Relaxed structures from a DFT study of the As vacancy at the Ga core of the 30° Shockley partial in GaAs (F-43m)

They can include metastable forms and reference structures, such as a clean host or a free molecule. Learned potentials proposed many of the starting structures, and made any amorphous part.

The defect in the perfect supercell (As287Ga288, charge -1), relaxed in r2SCAN:
575
Lattice="20.8284 -19.6372 0 20.8284 19.6372 0 0 0 16.0337" pbc="T T T"
As 20.832 -17.18 0.001
Ga 23.147 -16.359 0
As 16.193 -13.927 0.001
As 23.145 -13.906 0
Ga 18.506 -13.099 0.001
Ga 25.46 -13.082 -0.001
As 11.57 -10.65 -0.001
As 18.507 -10.642 0.001
As 25.458 -10.632 -0.001
Ga 13.881 -9.825 0
Ga 20.822 -9.82 0.001
As 13.881 -7.367 0
As 20.818 -7.364 0.002
As 27.743 -7.364 0.008
Ga 9.257 -6.546 0
Ga 16.194 -6.544 0
Ga 23.134 -6.546 0.002
As 9.259 -4.089 0
As 16.195 -4.087 0
As 23.139 -4.091 0.001
As 30.093 -4.088 0.017
Ga 4.633 -3.269 0
Ga 11.571 -3.264 0
Ga 18.51 -3.267 0
Ga 25.459 -3.281 -0.001
As 4.636 -0.812 0.001
As 11.573 -0.808 0
As 18.512 -0.811 0
As 25.462 -0.825 -0.001
As 39.35 -0.815 0.007
Ga 34.663 -0.053 0.028
Ga 0.009 0.004 0.002
Ga 6.949 0.014 0
Ga 13.886 0.017 -0.001
Ga 20.83 0.003 0
As 34.705 2.413 -0.001
As 6.951 2.471 0
As 13.885 2.474 -0.002
As 20.829 2.458 0
Ga 23.146 3.271 -0.001
Ga 37.014 3.251 0.005
As 23.145 5.727 0
Ga 25.46 6.54 -0.001
Ga 32.399 6.528 -0.002
Ga 18.513 6.561 -0.001
As 18.51 9.013 -0.002
As 25.459 8.996 0
Ga 20.824 9.82 0
Ga 27.775 9.809 -0.001
As 27.774 12.267 0
Ga 23.141 13.091 0
As 23.147 15.548 0
Ga 18.533 16.37 0.008
As 37.034 -4.122 0.054
Ga 31.287 -0.107 1.943
Ga 19.671 -16.364 2.006
As 19.67 -13.91 2.005
As 26.618 -13.899 2.004
Ga 15.037 -13.102 2.004
Ga 21.985 -13.088 2.004
As 15.038 -10.644 2.004
As 21.983 -10.635 2.005
As 28.933 -10.62 2.004
Ga 17.351 -9.82 2.005
Ga 24.299 -9.815 2.004
Ga 31.246 -9.776 2
As 10.413 -7.368 2.004
As 17.349 -7.364 2.005
As 24.287 -7.362 2.009
As 31.256 -7.332 1.99
Ga 33.617 -6.565 1.982
Ga 12.725 -6.544 2.004
Ga 19.663 -6.543 2.006
Ga 26.601 -6.544 2.011
As 5.79 -4.092 2.004
As 12.726 -4.087 2.004
As 19.665 -4.087 2.005
As 26.607 -4.092 2.009
Ga 8.102 -3.267 2.004
Ga 15.039 -3.264 2.004
Ga 21.982 -3.272 2.004
Ga 28.929 -3.28 2.002
Ga 35.84 -3.271 2.045
As 1.163 -0.816 2.006
As 8.104 -0.81 2.004
As 15.041 -0.808 2.003
As 21.986 -0.816 2.004
As 28.937 -0.83 2.001
As 35.876 -0.822 2.015
Ga 3.477 0.005 2.005
Ga 10.417 0.016 2.003
Ga 17.356 0.013 2.003
Ga 24.305 -0.004 2.002
Ga 38.184 -0.001 2.013
As 31.258 2.379 1.983
As 3.476 2.46 2.005
As 10.417 2.473 2.002
As 17.355 2.468 2.001
As 24.302 2.452 2.004
As 38.187 2.452 2.007
Ga 33.551 3.248 1.999
Ga 5.79 3.285 2.005
Ga 12.73 3.303 2
Ga 19.672 3.28 2.003
Ga 26.621 3.262 2
As 19.671 5.734 2.002
As 26.617 5.719 2.003
As 33.555 5.708 2.002
As 12.727 5.759 1.996
Ga 21.987 6.547 2.004
Ga 28.936 6.525 1.999
Ga 8.105 6.567 2.005
Ga 15.036 6.599 1.987
As 21.987 9.002 2.003
As 28.932 8.985 2.002
As 15.023 9.059 1.967
Ga 17.347 9.831 2.004
Ga 24.301 9.816 2.004
Ga 31.242 9.811 2.003
As 17.344 12.283 1.993
As 24.302 12.272 2.003
Ga 19.659 13.086 1.999
Ga 26.617 13.088 2.004
As 19.678 15.543 2.012
Ga 21.991 16.366 2.004
As 33.559 -4.118 2.071
As 20.831 -17.181 4.009
Ga 23.145 -16.36 4.009
As 16.198 -13.913 4.009
As 23.144 -13.906 4.009
Ga 18.511 -13.092 4.009
Ga 25.459 -13.084 4.008
As 11.57 -10.647 4.008
As 18.51 -10.637 4.009
As 25.457 -10.631 4.009
Ga 13.882 -9.822 4.008
Ga 20.825 -9.816 4.009
Ga 27.774 -9.808 4.008
As 13.88 -7.365 4.008
As 20.819 -7.361 4.011
As 27.773 -7.357 4.008
Ga 9.257 -6.548 4.009
Ga 16.193 -6.542 4.008
Ga 23.134 -6.544 4.012
Ga 30.097 -6.545 3.996
As 9.258 -4.09 4.008
As 16.194 -4.085 4.009
As 23.134 -4.089 4.011
As 30.082 -4.091 4.011
As 37.04 -4.101 4.015
Ga 4.633 -3.272 4.008
Ga 11.57 -3.265 4.008
Ga 18.508 -3.264 4.008
Ga 25.451 -3.275 4.009
Ga 32.401 -3.282 4.029
As 4.633 -0.817 4.009
As 11.572 -0.809 4.008
As 18.511 -0.807 4.009
As 25.462 -0.82 4.007
As 32.401 -0.832 4.011
As 39.348 -0.821 4.012
Ga 0.003 0.001 4.01
Ga 6.947 0.007 4.009
Ga 13.885 0.017 4.007
Ga 20.83 0.005 4.008
Ga 27.783 -0.008 4.004
Ga 34.709 -0.01 4.016
As 27.776 2.446 4.006
As 34.713 2.447 4.009
As 6.946 2.462 4.009
As 13.884 2.473 4.005
As 20.828 2.46 4.009
Ga 30.101 3.232 3.988
Ga 9.26 3.287 4.009
Ga 16.198 3.296 4.002
Ga 23.146 3.272 4.008
Ga 37.024 3.268 4.011
As 9.259 5.74 4.008
As 23.144 5.727 4.009
As 30.093 5.697 4
As 16.193 5.751 3.994
Ga 25.461 6.54 4.008
Ga 32.4 6.532 4.005
Ga 11.573 6.567 4.007
Ga 18.512 6.554 4.006
As 11.572 9.017 4.003
As 18.513 9.006 4.004
As 25.459 8.996 4.009
Ga 13.895 9.818 4.009
Ga 20.827 9.819 4.007
Ga 27.776 9.805 4.009
As 13.888 12.258 4.016
As 20.827 12.274 4.004
As 27.773 12.264 4.009
Ga 16.195 13.078 4.011
Ga 23.142 13.089 4.007
As 23.148 15.545 4.008
Ga 18.516 16.361 4.016
Ga 19.671 -16.364 6.013
As 19.671 -13.909 6.013
As 26.616 -13.903 6.013
Ga 15.04 -13.095 6.013
Ga 21.985 -13.088 6.013
As 15.04 -10.639 6.013
As 21.983 -10.634 6.013
As 28.93 -10.627 6.013
Ga 17.352 -9.817 6.013
Ga 24.299 -9.814 6.013
As 10.413 -7.369 6.013
As 17.349 -7.361 6.013
As 24.297 -7.36 6.013
As 31.239 -7.358 6.013
Ga 33.559 -6.555 6.013
Ga 12.725 -6.544 6.013
Ga 19.662 -6.541 6.013
Ga 26.617 -6.544 6.013
As 5.788 -4.094 6.013
As 12.726 -4.087 6.013
As 19.662 -4.085 6.013
As 26.607 -4.09 6.013
As 33.56 -4.104 6.013
Ga 8.101 -3.27 6.013
Ga 15.039 -3.262 6.013
Ga 21.978 -3.269 6.013
Ga 28.927 -3.282 6.013
Ga 35.869 -3.285 6.013
As 1.163 -0.817 6.013
As 8.102 -0.814 6.013
As 15.04 -0.805 6.013
As 21.987 -0.814 6.013
As 28.93 -0.825 6.013
As 35.875 -0.827 6.013
Ga 3.476 0.003 6.013
Ga 10.416 0.01 6.013
Ga 17.354 0.018 6.013
Ga 24.307 -0.002 6.013
Ga 31.244 -0.007 6.013
Ga 38.184 -0.004 6.013
As 31.245 2.444 6.013
As 3.475 2.458 6.013
As 10.415 2.464 6.013
As 17.351 2.475 6.013
As 24.304 2.453 6.013
As 38.186 2.452 6.013
Ga 5.789 3.281 6.013
Ga 12.729 3.29 6.013
Ga 19.671 3.28 6.013
Ga 26.623 3.265 6.013
Ga 33.557 3.264 6.013
As 12.728 5.742 6.013
As 19.669 5.734 6.013
As 26.618 5.72 6.013
As 33.556 5.721 6.013
Ga 21.985 6.547 6.013
Ga 28.94 6.516 6.013
Ga 8.102 6.559 6.013
Ga 15.047 6.55 6.013
As 15.048 8.995 6.013
As 21.985 9.002 6.013
As 28.934 8.979 6.013
Ga 10.421 9.829 6.013
Ga 17.358 9.818 6.013
Ga 24.3 9.815 6.013
Ga 31.243 9.81 6.013
As 17.363 12.271 6.013
As 24.299 12.271 6.013
Ga 19.673 13.087 6.013
Ga 26.615 13.086 6.013
As 19.683 15.543 6.013
Ga 21.991 16.364 6.013
As 20.831 -17.181 8.017
Ga 23.145 -16.36 8.017
As 16.198 -13.913 8.017
As 23.143 -13.906 8.018
Ga 18.511 -13.092 8.017
Ga 25.459 -13.084 8.018
As 11.57 -10.647 8.019
As 18.51 -10.637 8.017
As 25.457 -10.631 8.017
Ga 13.882 -9.822 8.018
Ga 20.825 -9.816 8.017
Ga 27.774 -9.808 8.019
As 13.88 -7.365 8.018
As 20.819 -7.361 8.016
As 27.772 -7.357 8.018
Ga 9.257 -6.548 8.018
Ga 16.193 -6.542 8.018
Ga 23.134 -6.544 8.014
Ga 30.097 -6.545 8.03
As 9.258 -4.09 8.018
As 16.194 -4.085 8.018
As 23.134 -4.089 8.015
As 30.082 -4.091 8.015
As 37.04 -4.101 8.011
Ga 4.633 -3.272 8.018
Ga 11.57 -3.265 8.018
Ga 18.508 -3.264 8.018
Ga 25.451 -3.275 8.017
Ga 32.401 -3.282 7.997
As 4.633 -0.817 8.017
As 11.572 -0.809 8.019
As 18.511 -0.807 8.017
As 25.462 -0.82 8.019
As 32.401 -0.832 8.016
As 39.348 -0.821 8.015
Ga 0.003 0.001 8.016
Ga 6.946 0.007 8.018
Ga 13.885 0.017 8.019
Ga 20.83 0.005 8.018
Ga 27.783 -0.008 8.022
Ga 34.709 -0.01 8.011
As 27.776 2.446 8.02
As 34.713 2.447 8.017
As 6.946 2.462 8.018
As 13.884 2.473 8.021
As 20.829 2.46 8.017
Ga 30.101 3.232 8.038
Ga 9.26 3.287 8.018
Ga 16.198 3.296 8.025
Ga 23.147 3.272 8.018
Ga 37.024 3.268 8.015
As 9.259 5.74 8.018
As 23.144 5.727 8.018
As 30.093 5.696 8.027
As 16.193 5.751 8.032
Ga 25.461 6.54 8.018
Ga 32.4 6.532 8.021
Ga 11.573 6.567 8.019
Ga 18.512 6.554 8.02
As 11.572 9.017 8.023
As 18.513 9.006 8.022
As 25.459 8.996 8.018
Ga 13.895 9.818 8.017
Ga 20.827 9.819 8.02
Ga 27.776 9.805 8.017
As 13.888 12.258 8.009
As 20.827 12.274 8.022
As 27.773 12.264 8.017
Ga 16.195 13.078 8.016
Ga 23.142 13.089 8.02
As 23.147 15.545 8.018
Ga 18.515 16.361 8.011
Ga 19.671 -16.364 10.021
As 19.67 -13.91 10.021
As 26.618 -13.899 10.022
Ga 15.037 -13.102 10.022
Ga 21.985 -13.089 10.022
As 15.038 -10.644 10.022
As 21.983 -10.635 10.022
As 28.933 -10.62 10.022
Ga 17.351 -9.82 10.022
Ga 24.299 -9.815 10.022
Ga 31.245 -9.777 10.026
As 10.413 -7.368 10.023
As 17.349 -7.364 10.021
As 24.287 -7.362 10.018
As 31.255 -7.332 10.037
Ga 33.616 -6.565 10.043
Ga 12.725 -6.544 10.023
Ga 19.663 -6.543 10.021
Ga 26.601 -6.544 10.015
As 5.79 -4.092 10.023
As 12.726 -4.087 10.023
As 19.665 -4.087 10.021
As 26.606 -4.092 10.017
As 33.559 -4.119 9.954
Ga 8.102 -3.267 10.023
Ga 15.039 -3.264 10.023
Ga 21.982 -3.272 10.022
Ga 28.928 -3.28 10.024
Ga 35.839 -3.271 9.982
As 1.163 -0.816 10.02
As 8.104 -0.81 10.023
As 15.041 -0.808 10.023
As 21.986 -0.816 10.022
As 28.937 -0.83 10.026
As 35.876 -0.822 10.011
Ga 3.477 0.005 10.021
Ga 10.417 0.016 10.023
Ga 17.356 0.013 10.023
Ga 24.305 -0.004 10.024
Ga 38.184 -0.002 10.014
As 31.258 2.378 10.043
As 3.476 2.46 10.022
As 10.417 2.473 10.024
As 17.355 2.468 10.026
As 24.302 2.452 10.023
As 38.187 2.452 10.019
Ga 33.551 3.248 10.027
Ga 5.79 3.285 10.021
Ga 12.73 3.303 10.026
Ga 19.673 3.28 10.023
Ga 26.621 3.262 10.027
As 19.671 5.734 10.024
As 26.617 5.719 10.023
As 33.555 5.708 10.024
As 12.727 5.759 10.03
Ga 21.987 6.547 10.023
Ga 28.936 6.525 10.027
Ga 8.105 6.567 10.022
Ga 15.036 6.599 10.039
As 21.987 9.002 10.023
As 28.932 8.985 10.024
Ga 17.347 9.831 10.023
Ga 24.302 9.816 10.022
Ga 31.242 9.811 10.023
As 17.344 12.282 10.033
As 24.302 12.272 10.023
Ga 19.659 13.086 10.027
Ga 26.617 13.088 10.022
As 19.677 15.543 10.015
Ga 21.991 16.366 10.023
Ga 31.287 -0.108 10.084
As 15.023 9.059 10.059
As 20.832 -17.18 12.025
Ga 23.147 -16.359 12.027
As 16.193 -13.927 12.026
As 23.145 -13.906 12.027
Ga 18.506 -13.099 12.025
Ga 25.46 -13.083 12.028
As 11.57 -10.65 12.027
As 18.507 -10.642 12.026
As 25.457 -10.633 12.027
Ga 13.881 -9.825 12.027
Ga 20.822 -9.82 12.025
Ga 27.773 -9.807 12.029
As 13.881 -7.367 12.026
As 20.818 -7.364 12.025
As 27.742 -7.364 12.018
Ga 9.257 -6.546 12.027
Ga 16.194 -6.544 12.026
Ga 23.134 -6.546 12.025
Ga 30.041 -6.527 12.035
As 9.259 -4.089 12.027
As 16.195 -4.087 12.026
As 23.139 -4.091 12.026
As 30.091 -4.088 12.009
As 37.033 -4.122 11.973
Ga 4.633 -3.269 12.026
Ga 11.571 -3.264 12.027
Ga 18.51 -3.267 12.026
Ga 25.459 -3.281 12.027
As 4.636 -0.812 12.026
As 11.573 -0.808 12.027
As 18.512 -0.811 12.027
As 25.462 -0.825 12.027
As 39.349 -0.815 12.02
Ga 34.663 -0.053 11.999
Ga 0.009 0.004 12.025
Ga 6.949 0.014 12.027
Ga 13.886 0.017 12.027
Ga 20.83 0.003 12.026
Ga 27.786 -0.02 12.035
As 27.777 2.438 12.028
As 34.705 2.413 12.028
As 6.951 2.471 12.026
As 13.885 2.474 12.028
As 20.829 2.458 12.027
Ga 30.103 3.227 12.035
Ga 9.264 3.304 12.028
Ga 16.198 3.299 12.029
Ga 23.146 3.271 12.027
Ga 37.014 3.251 12.021
As 23.145 5.726 12.026
As 30.092 5.693 12.03
As 9.268 5.761 12.028
As 16.195 5.755 12.033
Ga 25.46 6.54 12.027
Ga 32.399 6.528 12.028
Ga 11.578 6.607 12.033
Ga 18.513 6.561 12.027
As 18.51 9.013 12.028
As 25.459 8.996 12.027
As 11.588 9.066 12.031
Ga 20.824 9.82 12.027
Ga 27.775 9.809 12.027
As 20.827 12.276 12.029
As 27.774 12.267 12.027
Ga 16.112 13.04 12.03
Ga 23.141 13.091 12.027
As 23.147 15.548 12.027
Ga 18.532 16.37 12.019
As 32.437 -1.063 12.069
Ga 13.872 9.995 12.058
Ga 32.559 -3.661 12.151
As 13.757 12.465 12.2
Ga 19.673 -16.365 14.03
As 19.668 -13.911 14.03
As 26.637 -13.877 14.03
Ga 15.036 -13.106 14.03
Ga 21.983 -13.09 14.03
As 15.038 -10.648 14.03
As 21.98 -10.636 14.03
As 28.98 -10.558 14.03
Ga 17.35 -9.822 14.03
Ga 24.296 -9.817 14.03
Ga 31.312 -9.667 14.03
As 10.413 -7.369 14.03
As 17.349 -7.366 14.03
As 24.286 -7.364 14.03
As 31.289 -7.173 14.03
Ga 12.726 -6.545 14.03
Ga 19.664 -6.545 14.03
Ga 26.602 -6.548 14.03
Ga 33.164 -5.402 14.028
As 5.79 -4.09 14.03
As 12.727 -4.088 14.03
As 19.666 -4.089 14.03
As 26.617 -4.096 14.03
Ga 8.103 -3.266 14.03
Ga 15.04 -3.265 14.03
Ga 21.983 -3.274 14.03
Ga 28.947 -3.303 14.03
Ga 36.259 -3.153 14.03
As 1.166 -0.812 14.03
As 8.105 -0.809 14.03
As 15.042 -0.808 14.03
As 21.986 -0.818 14.03
As 28.947 -0.844 14.03
As 35.861 -0.785 14.03
Ga 31.301 -0.11 14.03
Ga 3.482 0.012 14.03
Ga 10.417 0.018 14.03
Ga 17.356 0.013 14.03
Ga 24.305 -0.006 14.03
Ga 38.211 0.006 14.03
As 24.303 2.45 14.03
As 31.258 2.372 14.03
As 3.484 2.469 14.03
As 10.418 2.474 14.03
As 17.355 2.469 14.03
As 38.183 2.456 14.03
Ga 33.548 3.24 14.03
Ga 5.8 3.301 14.03
Ga 12.73 3.305 14.03
Ga 19.672 3.281 14.03
Ga 26.621 3.261 14.03
As 19.671 5.735 14.03
As 26.617 5.718 14.03
As 33.555 5.702 14.03
As 12.729 5.761 14.03
Ga 21.987 6.548 14.03
Ga 28.936 6.524 14.03
Ga 8.127 6.612 14.03
Ga 15.035 6.604 14.03
As 21.986 9.002 14.03
As 28.932 8.984 14.03
As 15.023 9.062 14.03
Ga 17.345 9.839 14.03
Ga 24.3 9.816 14.03
Ga 31.242 9.811 14.03
As 17.34 12.29 14.03
As 24.301 12.273 14.03
Ga 19.654 13.086 14.03
Ga 26.616 13.09 14.03
As 19.674 15.546 14.03
Ga 21.99 16.369 14.03
Ga 32.561 -3.66 15.907
As 13.757 12.466 15.858
Ga 27.773 -9.807 16.031
Ga 30.042 -6.526 16.025
As 32.437 -1.062 15.991
Ga 27.786 -0.02 16.025
As 27.777 2.438 16.032
Ga 30.103 3.227 16.025
Ga 9.264 3.304 16.032
Ga 16.198 3.299 16.031
As 30.092 5.693 16.03
As 9.268 5.761 16.032
As 16.195 5.755 16.027
Ga 11.578 6.607 16.027
As 11.588 9.066 16.029
Ga 13.871 9.996 16.001
As 20.827 12.276 16.031
Ga 16.112 13.04 16.03
